Relaxed structures: amorphous Ge19Te72S9

A learned potential made each cell by melting and quenching, and DFT then relaxed it at 0 K.

A cell of the glass, with its volume free (19 Ge, 9 S and 72 Te atoms), relaxed in r2SCAN+rVV10:
100
Lattice="15.0524 0 0 0 15.0524 0 0 0 15.0524" pbc="T T T"
Te 3.235 2.652 0.15
Te 14.345 4.084 0.176
Te 7.258 9.618 0.208
Te 7.226 1.396 0.445
Te 7.727 5.268 0.405
Te 7.828 13.728 0.639
Te 11.083 7.612 0.767
Te 3.939 10.704 1.504
Te 12.077 10.133 1.557
Ge 7.194 7.462 1.733
Te 0.269 8.18 1.696
Te 0.878 13.943 1.936
Ge 12.631 5.723 2.272
Te 9.771 11.273 2.57
Ge 2.944 2.019 2.707
S 5.181 7.151 2.668
Te 0.383 1.422 2.835
Te 10.319 4.479 2.796
Te 1.877 5.833 2.83
Ge 6.733 1.361 3.019
Te 11.346 1.869 3.018
Te 1.594 10.594 3.012
Te 4.492 0.082 3.545
Te 9.084 7.59 3.559
Te 5.853 11.03 3.577
Te 13.073 13.206 3.588
Te 7.042 3.797 3.88
Te 13.699 7.905 3.988
Te 8.537 14.79 4.127
S 13.942 4.158 4.309
Ge 5.396 8.602 4.387
Te 1.994 13.046 4.541
Te 3.091 3.817 4.566
Ge 0.279 5.922 4.921
Te 10.865 12.111 4.99
Te 2.894 8.878 5.607
Te 10.949 1.91 5.787
Te 7.371 7.653 5.838
Ge 14.574 13.13 5.815
Te 6.694 13.754 6.003
Ge 12.548 3.949 6.072
Te 7.656 11.152 6.161
Te 14.407 10.379 6.287
Te 14.934 1.13 6.393
Te 7.03 2.838 6.5
S 11.504 5.937 6.497
Ge 2.601 1.317 6.625
Te 3.313 11.417 6.758
Te 4.998 4.726 7.156
Ge 1.013 5.693 7.517
S 2.947 14.251 7.677
S 13.785 3.961 7.981
Te 10.367 9.372 8.002
Te 12.112 13.563 7.953
Te 3.213 7.446 8.087
S 14.587 7.421 8.111
Ge 12.897 6.023 8.26
Ge 13.584 11.433 8.516
Te 8.483 14.677 8.6
Te 13.833 0.432 8.882
Te 3.149 2.94 8.86
Te 6.031 1.106 9.059
Te 10.17 2.932 9.078
Te 6.395 10.166 9.061
Te 8.501 6.052 9.221
Te 1.888 9.898 9.544
Ge 8.436 8.651 9.637
Ge 2.23 13.955 9.744
Te 5.98 5.267 9.757
Te 12.157 9.908 10.095
S 12.001 6.324 10.277
Te 0.303 12.215 10.43
Te 9.837 0.642 10.823
Ge 11.504 4.205 10.884
Te 1.859 1.212 10.968
Te 4.304 13.03 11.07
S 13.433 3.136 11.432
Te 5.068 9.295 11.43
Te 9.09 12.828 11.63
Te 6.255 1.763 11.709
Te 0.48 6.04 11.652
Ge 1.087 8.669 11.832
S 9.027 8.876 11.84
Ge 4.145 0.323 12.188
Te 13.81 9.617 12.725
Te 2.943 5.687 12.845
Ge 7.059 8.507 12.88
Te 10.112 4.816 12.984
Te 6.202 6.032 13.253
Te 6.822 12.695 13.342
Ge 13.077 2.437 13.539
Te 2.18 11.549 13.509
Te 10.918 11.995 13.513
Te 14.001 0.011 13.816
Te 13.737 6.471 13.927
Te 2.717 8.568 13.918
Te 10.555 2.321 14.141
Te 3.331 14.968 14.621
Te 14.792 11.354 14.749
Te 11.646 14.187 15.015

A cell of the glass, with its volume free (19 Ge, 9 S and 72 Te atoms), relaxed in r2SCAN+rVV10:
100
Lattice="15.2818 0 0 0 15.2818 0 0 0 15.2818" pbc="T T T"
Te 1.701 6.625 0.207
S 11.878 1.895 0.253
Te 9.627 0.005 0.804
Te 7.162 13.962 0.8
Te 1.879 11.329 0.905
Te 13.404 13.377 0.943
Ge 9.978 7.998 1.143
S 0.027 3.364 1.401
Te 11.016 10.447 1.447
Ge 14.599 11.104 1.365
Te 8.8 4.123 1.554
Te 1.91 15.088 1.775
Te 5.791 0.899 1.86
Te 3.878 3.701 2.133
Te 11.721 6.438 2.284
Te 7.647 7.806 2.36
Te 2.395 8.178 2.464
Ge 1.662 2.284 2.568
Ge 8.238 10.984 2.577
Te 5.44 11.624 3.114
S 13.26 1.07 3.183
Ge 13.889 14.201 3.378
Te 13.866 9.95 3.541
Te 9.355 13.184 3.856
Te 1.415 6.113 4.121
Te 1.046 13.875 4.146
Te 8.702 9.172 4.483
Ge 6.898 13.252 4.594
Te 5.45 0.158 4.71
Te 4.689 4.519 4.724
Ge 0.992 10.081 4.739
S 12.503 13.119 4.79
Te 4.646 9.461 5.049
Te 9.883 1.019 5.067
Ge 13.908 2.02 5.094
Te 1.139 2.673 5.115
Te 6.954 2.991 5.258
Te 9.028 5.066 5.317
S 12.764 3.936 5.351
Ge 10.72 3.264 6.106
Te 0.445 7.784 6.147
Ge 11.774 14.791 6.098
S 7.245 12.169 6.553
Te 15.154 11.673 6.729
Ge 5.222 11.299 6.844
Te 3.424 13.167 6.784
S 13.547 0.686 6.857
Te 3.547 7.62 7.137
Te 6.375 6.848 7.221
Te 11.364 10.8 7.889
Te 10.824 13.539 8.166
Ge 2.004 11.488 8.255
Te 4.802 1.817 8.806
Te 10.84 3.121 8.755
Te 5.733 14.52 8.818
Te 12.383 7.704 8.904
S 5.27 10.505 8.921
Ge 13.831 10.58 8.946
Te 8.109 2.652 9.106
Te 0.422 4.401 9.131
Te 9.794 6.48 9.319
Te 8.107 8.766 9.283
Ge 3.262 9.415 9.265
Te 3.018 5.136 9.383
Te 6.975 5.248 9.453
Te 0.735 1.616 9.631
Te 13.905 13.31 9.675
Te 8.196 14.702 10.117
Te 1.382 13.146 10.295
Te 9.663 10.466 10.864
Te 3.057 1.659 11.048
Te 0.104 7.977 11.343
Te 12.674 8.869 11.422
Te 11.361 0.059 12.024
Te 3.657 4.791 12.122
Te 12.584 12.861 12.137
Te 12.952 3.947 12.227
Te 3.949 7.642 12.155
Te 5.258 11.196 12.257
Te 9.645 3.105 12.638
Te 0.386 4.51 12.818
Te 7.488 14.178 12.756
Ge 8.867 9.835 13.3
Te 3.959 13.358 13.35
Ge 12.827 1.637 13.484
Te 1.369 12.399 13.564
Te 1.011 9.047 13.727
S 14.824 0.798 13.884
Ge 8.577 1.021 13.905
Te 9.886 7.524 13.866
Te 6.178 2.044 14.245
Te 6.431 10.077 14.518
Te 10.038 11.863 14.521
Ge 0.593 2.646 14.627
Te 2.979 1.799 14.659
Te 13.651 9.528 14.753
Te 4.45 7.842 14.893
Ge 10.66 3.747 15.018
Te 6.853 4.626 15.01
Te 12.579 5.553 15.08

A cell of the glass, with its volume free (19 Ge, 9 S and 72 Te atoms), relaxed in r2SCAN+rVV10:
100
Lattice="15.1839 0 0 0 15.1839 0 0 0 15.1839" pbc="T T T"
Te 6.553 10.579 0.165
Te 0.421 12.972 0.274
S 10.148 1.607 0.492
S 4.544 4.2 0.641
Te 12.159 4.983 0.726
Ge 14.845 5.007 0.715
Te 9.311 13.454 1.008
Ge 12.152 2.35 1.151
Ge 3.742 6.207 1.308
Ge 10.468 9.439 1.505
Te 12.67 10.88 1.461
Te 8.388 4.939 1.722
Ge 8.609 11.079 1.734
Te 3.202 0.503 1.912
Te 0.552 2.793 1.861
Te 5.893 7.773 1.894
Ge 8.935 2.425 2.216
Te 0.349 7.058 2.205
Te 6.711 1.079 2.428
Te 3.289 12.91 2.546
Te 2.713 9.67 2.942
Te 11.565 12.835 3.099
Te 2.333 5.573 3.441
Ge 12.253 2.243 3.622
Te 10.224 7.856 3.613
S 7.97 11.17 3.877
Te 5.784 3.247 4.03
Te 13.719 4.318 4.139
S 10.08 2.429 4.156
Te 4.956 8.693 4.347
Te 4.823 12.875 4.761
Te 3.424 2.312 5.027
Ge 9.497 9.947 4.954
Ge 1.321 9.766 5.184
Te 13.002 0.465 5.366
Te 7.284 6.867 5.508
Te 14.717 7.894 5.471
Te 0.469 12.225 5.48
Te 11.638 11.248 5.701
Te 7.411 0.038 6.101
Te 12.38 4.694 6.527
Te 8.307 4.204 6.644
S 0.526 2.876 6.752
Te 2.816 12.682 6.806
Ge 13.476 2.399 7.108
Te 5.455 5.467 7.119
Te 8.152 9.271 7.104
Te 3.075 9.641 7.157
Te 2.854 6.693 7.471
Te 3.983 1.249 7.596
Te 11.575 9.016 7.792
Te 8.869 1.542 7.926
Te 8.928 12.108 8.049
Te 14.352 8.663 8.102
Te 6.447 13.467 8.07
S 0.348 14.927 8.307
Ge 1.496 1.685 8.357
Te 9.509 5.364 8.843
Te 11.978 14.244 9.075
Te 12.603 1.886 9.556
Te 5.465 8.807 9.593
Te 0.287 5.261 9.702
S 0.684 11.769 9.695
Te 6.877 2.201 9.94
Te 12.68 4.96 9.941
Te 4.572 11.801 10.238
Ge 1.089 13.916 10.163
Te 3.355 7.047 10.319
Ge 11.862 10.254 10.42
Te 3.575 14.52 10.628
Te 1.311 2.939 10.682
Te 7.4 5.37 10.667
Te 9.203 11.284 10.676
S 11.096 8.128 11.093
Te 7.597 8.095 11.179
Te 8.801 14.317 11.542
Ge 11.451 14.192 11.605
Te 9.175 1.914 11.759
Te 15.117 8.549 11.755
Ge 0.84 11.002 11.814
S 14.983 14.604 11.896
Te 4.72 3.045 12.133
Te 11.954 1.252 12.762
Te 12.112 4.88 12.779
Te 3.268 11.011 12.774
Ge 11.713 7.52 13.137
Te 12.085 12.167 13.095
Ge 14.693 12.693 13.059
Te 4.592 7.297 13.293
Te 5.717 0.909 13.658
Te 0.932 5.397 13.679
Ge 5.453 4.873 13.901
Te 8.063 4.683 14.186
Te 13.799 8.739 14.18
Te 7.207 13.098 14.153
Te 3.285 14.993 14.422
Te 9.623 8.171 14.599
Ge 2.325 7.4 14.785
Te 14.214 1.394 15.125
Te 1.537 10.277 15.089

A cell of the glass, with its volume free (19 Ge, 9 S and 72 Te atoms), relaxed in r2SCAN+rVV10:
100
Lattice="15.2279 0 0 0 15.2279 0 0 0 15.2279" pbc="T T T"
Te 12.604 3.495 0.166
Te 8.72 3.762 0.247
Te 9.874 7.696 0.431
Ge 8.23 14.25 0.576
Te 13.998 7.394 0.766
Ge 4.682 4.65 1.237
Te 1.493 2.51 1.332
Te 12.306 15.115 1.319
Ge 13.064 9.806 1.369
Te 6.1 6.782 1.603
Te 7.445 11.993 1.658
Te 2.226 5.186 1.761
Te 9.483 0.198 2.501
Te 10.855 5.962 2.534
Te 14.824 11.271 2.614
Te 5.025 10.115 2.772
Te 5.366 2.714 2.902
Te 3.087 12.106 2.905
Te 14.411 3.202 3.013
Te 11.023 10.163 2.981
Te 4.426 14.505 3.268
Te 3.116 8.185 3.486
Te 7.603 3.784 3.933
S 0.713 14.583 3.888
Te 8.45 12.864 4.099
Te 14.65 7.67 4.361
Ge 12.88 11.353 4.359
Te 9.67 7.445 4.655
Te 12.169 13.855 4.75
Te 12.115 4.038 4.825
Ge 2.577 0.027 4.973
S 2.551 2.266 5.056
Ge 0.348 2.67 5.293
Te 7.431 10.431 5.359
Ge 14.52 14.494 5.619
Ge 13.678 5.767 5.918
Te 6.374 5.073 6.11
Te 3.745 8.061 6.162
Ge 0.129 9.09 6.432
Te 2.33 10.521 6.504
S 14.404 1.256 6.606
Te 8.98 5.748 6.71
Te 9.216 1.592 6.794
Te 9.828 10.264 6.756
Te 0.588 4.669 6.905
Te 13.319 10.692 6.896
Te 0.376 12.875 7.395
S 12.374 6.698 7.509
Te 2.686 14.526 7.48
Te 7.228 15.177 7.817
Te 5.237 1.881 7.899
Te 5.856 11.602 8.201
Te 0.792 7.807 8.626
Te 9.35 12.205 8.776
Te 11.723 13.593 8.887
Te 10.56 2.235 9.115
Te 5.455 6.072 9.221
Ge 13.723 6.853 9.291
S 7.713 8.375 9.387
Te 3.18 4.54 9.51
Te 14.587 10.473 10.05
Ge 6.15 9.819 10.091
Te 0.154 1.152 10.2
S 14.111 4.815 10.153
Te 4.964 13.404 10.222
Te 8.655 3.799 10.377
Te 3.936 8.487 10.379
Te 4.309 2.232 10.536
Te 10.53 6.314 10.511
Te 12.514 8.575 10.816
Te 13.059 12.602 11.071
Te 1.129 14.053 11.298
Ge 8.545 7.713 11.399
Te 2.752 10.935 11.467
Te 13.043 1.227 11.687
Te 7.83 1.56 11.845
Te 7.348 13.439 11.799
Ge 7.015 10.871 12.187
Ge 14.398 5.263 12.346
S 0.513 7.077 12.343
Te 6.754 6.219 12.574
Te 9.356 9.852 12.636
Te 3.395 14.799 12.739
S 0.531 3.716 13.232
Te 11.95 5.213 13.296
Ge 14.254 2.132 13.817
Te 9.825 13.6 13.833
Te 4.635 3.806 13.941
Ge 3.708 10.685 13.895
Te 15.197 10.942 14
Ge 6.906 2.513 14.101
S 5.939 10.247 14.058
Ge 0.423 8.357 14.232
Te 12.505 10.964 14.341
Te 10.951 0.984 14.357
Ge 7.858 6.192 15.011
Te 2.925 8.399 15.014
Te 3.156 13.022 15.04
Te 6.056 0.27 15.105
Te 15.017 0.059 15.167

A cell of the glass, with its volume free (19 Ge, 9 S and 72 Te atoms), relaxed in r2SCAN+rVV10:
100
Lattice="15.1509 0 0 0 15.1509 0 0 0 15.1509" pbc="T T T"
Te 5.772 3.253 0.033
Te 4.114 10.916 0.089
S 7.951 12.36 0.062
Te 11.493 10.913 0.179
Te 1.949 1.862 0.308
Te 13.738 4.797 0.342
Te 7.951 8.57 0.542
Ge 12.027 8.375 0.552
Te 5.52 15.031 0.694
Ge 5.929 12.484 1.096
Te 11.242 3.651 1.181
Ge 9.088 10.789 1.197
Te 9.107 0.917 1.27
Ge 0.57 15.079 1.312
Te 9.996 7.101 1.676
Te 14.182 8.346 2.117
Te 13.616 0.985 2.438
Te 7.234 3.741 2.485
Te 14.825 3.453 2.606
Te 0.619 11.371 2.615
Te 2.085 13.722 2.937
Te 5.403 5.774 3.058
Te 3.013 7.963 3.216
Te 13.149 12.296 3.243
Ge 8.831 11.687 3.5
Te 6.227 11.834 3.588
Te 10.205 13.901 3.742
Te 12.493 9.178 4.157
Te 1.084 6.299 4.409
Te 11.62 6.494 4.421
Te 6.689 1.172 4.485
Te 10.675 2.218 4.764
Te 2.916 10.172 4.87
Te 7.728 8.257 4.98
S 2.367 2.42 5.253
Te 9.115 4.423 5.463
Te 9.426 10.398 5.669
Te 13.602 13.681 5.663
Ge 2.461 4.58 5.909
Te 5.09 5.389 5.937
Te 13.383 5.179 6.13
Ge 6.896 3.155 6.174
Te 7.163 14.154 6.369
Ge 9.903 13.638 6.474
Te 3.464 14.296 6.452
Te 5.119 9.942 6.687
Te 0.551 12.348 6.765
Ge 1.978 1.222 7.133
Te 10.517 1.055 7.279
Te 8.435 7.052 7.332
Te 15.122 8.402 7.544
S 14.985 1.167 7.668
S 1.332 4.643 7.858
Te 12.949 6.839 8.329
Ge 14.48 10.74 8.416
Te 3.171 7.539 8.648
Te 6.683 2.659 8.698
Te 11.953 11.199 8.681
Te 10.95 4.225 8.761
Te 3.6 10.564 8.921
S 3.164 1.684 8.996
Te 5.054 5.212 9.025
Te 4.171 13.485 8.992
Ge 6.758 14.686 9.015
Te 8.49 12.586 9.162
Ge 2.804 3.844 9.34
Ge 14.943 14.58 9.286
Te 7.105 8.637 9.357
Te 12.173 15.014 9.72
Te 13.176 4.076 10.432
S 0.418 11.236 10.369
Te 9.387 2.529 10.607
Te 12.023 9.328 10.817
Ge 2.313 6.915 11.062
S 0.203 7.686 11.11
Ge 11.892 1.979 11.339
Te 8.775 7.542 11.253
Te 0.804 0.702 11.608
Te 2.01 4.378 11.742
Ge 13.974 10.769 11.856
Te 8.747 12.158 11.856
Te 5.404 2.408 12.01
Te 7.22 5.21 11.967
Te 6.639 10.382 12.133
Te 12.575 13.027 12.177
Te 7.554 0.735 12.478
Te 3.97 8.29 12.552
Te 4.467 12.07 12.783
Ge 14.258 14.782 13.198
Ge 14.963 7.825 13.302
Te 12.415 7.11 13.397
Te 5.245 6.169 13.787
S 14.912 10.058 13.768
Te 12.586 1.595 13.949
Te 9.717 4.425 14.088
Te 3.383 15.047 14.088
Ge 8.127 2.386 14.478
Te 10.456 14.724 14.473
Te 1.274 6.483 14.867
S 14.967 13.573 14.943

A cell of the glass, with its volume free (19 Ge, 9 S and 72 Te atoms), relaxed in r2SCAN+rVV10:
100
Lattice="15.1361 0 0 0 15.1361 0 0 0 15.1361" pbc="T T T"
Te 14.402 8.445 0.015
Te 13.49 11.355 0.162
Te 7.919 11.744 0.187
Te 15.089 5.601 0.324
Te 1.037 12.778 0.331
Ge 12.625 4.688 0.561
Te 10.638 10.296 0.604
Te 6.445 14.185 0.569
Te 6.624 6.33 0.925
S 10.505 14.17 0.884
Te 8.962 2.533 1.192
Te 2.857 7.531 1.385
Te 4.055 10.588 2.063
Te 1.124 2.864 2.183
Ge 10.847 12.336 2.172
Ge 10.402 0.696 2.425
Te 6.645 2.073 2.597
Te 4.786 13.249 2.716
Te 12.869 1.447 2.754
Te 13.361 12.172 2.868
Te 12.352 4.153 3.082
Te 11.989 7.567 3.115
Te 7.739 9.054 3.179
Te 1.252 0.45 3.52
Te 1.358 6.576 3.484
Te 6.038 4.476 3.805
Te 8.891 12.248 3.88
Ge 5.427 9.764 4.152
Te 1.574 10.763 4.28
Te 3.811 0.896 4.739
Te 9.456 14.891 4.694
Te 9.846 6.162 4.834
Te 13.782 7.737 5.138
Ge 2.307 8.368 5.136
S 4.526 8.046 5.265
Ge 8.933 8.542 5.471
Te 5.883 11.839 5.72
Te 2.252 3.548 5.894
Te 7.596 4.718 6.097
Te 10.585 10.523 6.121
Te 13.595 13.346 6.114
Ge 3.137 13.704 6.154
Te 10.148 2.635 6.334
Te 13.388 5.193 6.366
Te 14.8 10.926 6.508
Te 12.848 1.958 6.919
Te 0.68 14.879 7.045
Te 5.862 1.343 7.114
S 7.394 8.25 7.067
Ge 0.767 5.337 7.153
Te 4.261 4.372 7.6
Te 1.377 7.91 7.551
Te 7.525 14.25 7.646
Ge 6.779 10.334 7.721
Te 12.047 8.779 8.05
Te 2.629 11.104 8.014
Ge 9.116 1.017 8.268
Te 3.752 15.119 8.456
Te 8.898 11.289 8.978
Te 9.98 5.917 9.122
S 10.773 -0.001 9.337
S 0.632 4.495 9.265
Te 4.751 9.861 9.343
Ge 11.974 1.904 9.363
Te 1.292 13.247 9.355
S 8.165 2.504 9.644
Ge 2.801 4.257 9.794
Te 5.913 6.722 9.756
Ge 10.149 3.502 10.014
Te 12.136 12.288 10.331
Ge 12.699 9.733 10.492
Te 0.03 8.993 10.836
Te 13.754 1.703 11.182
Te 3.632 6.283 11.241
Te 8.324 6.607 11.233
Te 2.404 1.99 11.254
Te 7.266 11.387 11.318
Te 5.862 14.935 11.284
Te 13.686 5.891 11.709
Te 2.954 12.61 11.947
S 10.304 3.392 12.238
S 11.403 9.103 12.27
Ge 12.513 3.607 12.503
Ge 4.566 1.556 12.722
Te 11.377 13.087 12.818
Te 0.935 10.948 12.962
Ge 8.75 12.759 12.957
Te 7.963 0.163 13.087
Te 6.109 3.558 13.16
Te 1.187 3.787 13.338
Ge 12.586 7.556 13.384
Te 4.452 8.963 13.494
Te 4.922 11.748 13.837
Te 7.039 8.132 13.902
Te 14.772 14.935 14.475
S 12.644 2.744 14.585
Te 10.768 6.309 14.785
Te 3.674 0.475 14.939
Ge 1.39 1.733 14.985
Te 4.483 4.988 15.015
